Relaxed structures: R-3m RbDyS2(0001) on P-3m1 La2O3(0001)

2 cells of RbDyS2(0001) on 2 of La2O3(0001), with [11-20] along [11-20]; the film is strained by −2.9% and −2.9% in the plane and +2.0% along its normal. The learned potential PET-MAD placed the film on the substrate, for up to three pairs of terminations. DFT then relaxed up to 6 Å on each side of the interface, with the rest of the substrate held and the rest of the film rigid, and the same atoms of each slab alone.

The interface (6 Dy, 12 La, 18 O, 6 Rb and 12 S atoms), relaxed in r2SCAN+rVV10:
54
Lattice="3.9241 0 0 0 6.7967 0 0 0 56" pbc="T T F"
O 3.923 2.262 7.062
O 1.961 5.66 7.062
La 1.959 1.127 7.69
La 3.921 4.525 7.69
O 0.003 0.007 9.225
O 1.965 3.405 9.225
La 3.921 2.263 10.719
La 1.959 5.662 10.719
O 1.964 1.134 11.392
O 0.002 4.532 11.392
O 0 2.266 13.158
O 1.962 5.664 13.158
La 1.962 1.133 13.816
La 0 4.531 13.816
O 0 0 15.307
O 1.962 3.398 15.307
La 0 2.266 16.798
La 1.962 5.664 16.798
O 1.962 1.133 17.456
O 0 4.531 17.456
O 0 2.28 19.216
O 1.962 5.653 19.276
La 1.962 1.155 19.912
La 0 4.512 19.905
O 0.001 0.077 21.396
O 1.962 3.337 21.392
La 1.962 5.681 22.828
La 0.001 2.27 22.977
O 0 4.575 23.427
O 1.963 1.098 23.584
Rb 0.02 6.684 26.271
S 1.983 1.039 28.305
S 0.021 4.417 28.297
Dy 0.021 2.18 29.819
Dy 1.983 5.542 29.826
S 1.983 3.288 31.347
S 0.021 6.699 31.338
Rb 1.983 1.031 33.699
Rb 0.021 4.429 33.699
S 0.021 2.165 36.06
S 1.983 5.563 36.06
Dy 1.984 3.296 37.579
Dy 0.022 6.694 37.579
S 1.984 1.03 39.099
S 0.022 4.428 39.099
Rb 0.021 2.163 41.457
Rb 1.983 5.562 41.457
S 1.982 3.307 43.789
S 0.02 6.684 43.792
Dy 1.981 1.049 45.314
Dy 0.019 4.416 45.334
S 0.022 2.167 46.835
S 1.982 5.557 46.846
Rb 0.022 6.711 48.925

The strained slab of R-3m RbDyS2(0001) alone (6 Dy, 6 Rb and 12 S atoms), relaxed in r2SCAN+rVV10:
24
Lattice="3.9241 0 0 0 6.7967 0 0 0 35.84" pbc="T T F"
Rb 0.025 6.694 6.617
S 1.987 1.05 8.64
S 0.024 4.434 8.645
Dy 0.025 2.194 10.158
Dy 1.986 5.555 10.173
S 1.987 3.298 11.688
S 0.024 6.715 11.681
Rb 1.987 1.043 14.041
Rb 0.025 4.442 14.041
S 0.025 2.177 16.402
S 1.987 5.576 16.402
Dy 1.987 3.309 17.921
Dy 0.025 6.707 17.921
S 1.987 1.043 19.441
S 0.025 4.441 19.441
Rb 0.025 2.176 21.799
Rb 1.987 5.575 21.799
S 1.985 3.32 24.131
S 0.024 6.697 24.134
Dy 1.984 1.062 25.657
Dy 0.022 4.429 25.676
S 0.026 2.18 27.177
S 1.986 5.57 27.188
Rb 0.025 6.724 29.268
